Relaxed structures: P-3m1 SrMg2Sb2(0001) on P212121 BaSiO3(001)

4 cells of SrMg2Sb2(0001) on 3 of BaSiO3(001), with [11-20] along [100]; the film is strained by +2.5% and −3.1% in the plane and +0.4% along its normal. The learned potential PET-MAD placed the film on the substrate, for up to three pairs of terminations. DFT then relaxed up to 6 Å on each side of the interface, with the rest of the substrate held and the rest of the film rigid, and the same atoms of each slab alone.

The interface (18 Ba, 24 Mg, 54 O, 24 Sb, 18 Si and 12 Sr atoms), relaxed in r2SCAN+rVV10:
150
Lattice="4.5694 0 0 0 16.7295 0 0 0 53.76" pbc="T T F"
O 3.473 2.272 6.895
O 3.473 7.848 6.895
O 3.473 13.425 6.895
Ba 1.258 3.793 7.186
Ba 1.258 9.37 7.186
Ba 1.258 14.946 7.186
O 3.467 5.154 7.682
O 3.467 10.731 7.682
O 3.467 16.308 7.682
Si 3.771 1.128 7.952
Si 3.771 6.704 7.952
Si 3.771 12.281 7.952
O 0.84 1.173 8.333
O 0.84 6.749 8.333
O 0.84 12.326 8.333
O 3.126 1.515 9.462
O 3.126 7.092 9.462
O 3.126 12.668 9.462
Si 1.502 1.656 9.78
Si 1.502 7.233 9.78
Si 1.502 12.809 9.78
O 1.205 3.227 9.969
O 1.205 8.803 9.969
O 1.205 14.38 9.969
Ba 3.545 4.535 10.636
Ba 3.545 10.111 10.636
Ba 3.545 15.688 10.636
O 1.159 0.664 10.985
O 1.159 6.241 10.985
O 1.159 11.817 10.985
O 3.412 3.43 13.019
O 3.412 9.006 13.019
O 3.412 14.583 13.019
Ba 1.054 1.756 13.342
Ba 1.054 7.333 13.342
Ba 1.054 12.909 13.342
O 3.398 0.447 13.93
O 3.398 6.024 13.93
O 3.398 11.601 13.93
Si 3.098 4.471 14.193
Si 3.098 10.048 14.193
Si 3.098 15.624 14.193
O 1.476 4.358 14.562
O 1.476 9.934 14.562
O 1.476 15.511 14.562
O 3.761 4.007 15.651
O 3.761 9.584 15.651
O 3.761 15.16 15.651
Si 0.814 3.893 16.02
Si 0.814 9.47 16.02
Si 0.814 15.046 16.02
O 1.114 2.341 16.283
O 1.114 7.917 16.283
O 1.114 13.494 16.283
Ba 3.339 1.032 16.871
Ba 3.339 6.609 16.871
Ba 3.339 12.185 16.871
O 1.127 4.935 17.194
O 1.127 10.512 17.194
O 1.127 16.088 17.194
O 3.638 13.297 19.198
O 3.377 2.014 19.335
O 3.431 7.528 19.324
Ba 1.267 9.283 19.468
Ba 1.284 14.927 19.527
Ba 1.232 3.725 19.605
O 3.492 10.664 19.908
O 3.459 4.957 20.308
Si 3.877 12.163 20.297
O 3.503 16.182 20.278
Si 3.725 1.019 20.543
Si 3.745 6.52 20.524
O 0.91 12.091 20.759
O 0.763 1.235 20.912
O 0.792 6.626 20.906
O 3.211 12.625 21.752
O 3.034 1.413 22.011
O 3.063 6.973 21.983
O 1.327 8.937 22.129
Si 1.595 12.715 22.14
O 1.215 14.266 22.228
Si 1.468 7.346 22.25
Si 1.425 1.585 22.407
O 1.208 3.152 22.696
Ba 3.724 10.093 22.971
Ba 3.478 15.395 23.01
Ba 3.624 4.477 23.235
O 1.467 11.764 23.422
O 1.001 0.45 23.468
O 0.938 6.685 23.602
Mg 2.058 12.144 25.32
Mg 0.696 0.112 25.403
Mg 0.625 7.549 25.373
Sb 4.516 13.721 26.134
Sb 2.723 9.258 26.203
Sb 2.916 0.949 26.633
Mg 2.564 3.627 26.553
Sb 0.286 5.075 26.673
Sr 0.293 10.76 28.326
Sr 2.454 14.852 28.414
Sr 2.608 6.69 28.533
Sr 0.385 2.245 28.748
Sb 2.602 3.757 30.544
Sb 0.317 7.94 30.544
Sb 2.602 12.122 30.544
Sb 0.317 16.304 30.544
Mg 2.601 1.007 31.447
Mg 0.317 5.189 31.447
Mg 2.601 9.372 31.447
Mg 0.317 13.554 31.447
Mg 2.603 3.727 33.444
Mg 0.318 7.909 33.444
Mg 2.603 12.091 33.444
Mg 0.318 16.274 33.444
Sb 2.601 0.978 34.348
Sb 0.317 5.16 34.348
Sb 2.601 9.343 34.348
Sb 0.317 13.525 34.348
Sr 0.317 2.366 36.374
Sr 2.602 6.548 36.374
Sr 0.317 10.73 36.374
Sr 2.602 14.913 36.374
Sb 2.602 3.757 38.4
Sb 0.317 7.94 38.4
Sb 2.602 12.122 38.4
Sb 0.317 16.304 38.4
Mg 2.601 1.007 39.302
Mg 0.317 5.189 39.302
Mg 2.601 9.372 39.302
Mg 0.317 13.554 39.302
Mg 2.603 3.727 41.3
Mg 0.318 7.909 41.3
Mg 2.603 12.091 41.3
Mg 0.318 16.274 41.3
Sb 2.601 0.978 42.203
Sb 0.317 5.16 42.203
Sb 2.601 9.343 42.203
Sb 0.317 13.525 42.203
Sr 0.317 2.388 44.203
Sr 2.602 6.571 44.203
Sr 0.317 10.753 44.203
Sr 2.602 14.935 44.203
Sb 2.599 3.772 46.323
Sb 0.315 7.954 46.323
Sb 2.599 12.137 46.323
Sb 0.315 16.319 46.323
Mg 2.598 1.03 46.884
Mg 0.313 5.212 46.884
Mg 2.598 9.395 46.884
Mg 0.313 13.577 46.884

The strained slab of P-3m1 SrMg2Sb2(0001) alone (24 Mg, 24 Sb and 12 Sr atoms), relaxed in r2SCAN+rVV10:
60
Lattice="4.5694 0 0 0 16.7295 0 0 0 34.56" pbc="T T F"
Mg 2.616 3.691 6.769
Mg 0.332 7.873 6.769
Mg 2.618 12.057 6.769
Mg 0.332 16.239 6.767
Sb 2.618 0.946 7.339
Sb 0.333 5.128 7.338
Sb 2.618 9.311 7.338
Sb 0.334 13.494 7.338
Sr 0.335 2.321 9.454
Sr 2.62 6.502 9.454
Sr 0.335 10.685 9.454
Sr 2.62 14.868 9.454
Sb 2.62 3.738 11.452
Sb 0.335 7.92 11.452
Sb 2.62 12.103 11.452
Sb 0.335 16.285 11.452
Mg 2.619 0.988 12.355
Mg 0.335 5.17 12.355
Mg 2.619 9.352 12.355
Mg 0.335 13.535 12.355
Mg 2.621 3.708 14.353
Mg 0.336 7.89 14.353
Mg 2.621 12.072 14.353
Mg 0.336 16.255 14.353
Sb 2.619 0.959 15.256
Sb 0.335 5.141 15.256
Sb 2.619 9.324 15.256
Sb 0.335 13.506 15.256
Sr 0.335 2.346 17.283
Sr 2.62 6.529 17.283
Sr 0.335 10.711 17.283
Sr 2.62 14.894 17.283
Sb 2.62 3.738 19.308
Sb 0.335 7.92 19.308
Sb 2.62 12.103 19.308
Sb 0.335 16.285 19.308
Mg 2.619 0.988 20.211
Mg 0.335 5.17 20.211
Mg 2.619 9.352 20.211
Mg 0.335 13.535 20.211
Mg 2.621 3.708 22.208
Mg 0.336 7.89 22.208
Mg 2.621 12.072 22.208
Mg 0.336 16.255 22.208
Sb 2.619 0.959 23.112
Sb 0.335 5.141 23.112
Sb 2.619 9.324 23.112
Sb 0.335 13.506 23.112
Sr 0.335 2.369 25.112
Sr 2.62 6.552 25.112
Sr 0.335 10.734 25.112
Sr 2.62 14.916 25.112
Sb 2.617 3.753 27.231
Sb 0.333 7.935 27.231
Sb 2.617 12.117 27.231
Sb 0.333 16.3 27.231
Mg 2.616 1.011 27.793
Mg 0.331 5.193 27.793
Mg 2.616 9.375 27.793
Mg 0.331 13.558 27.793
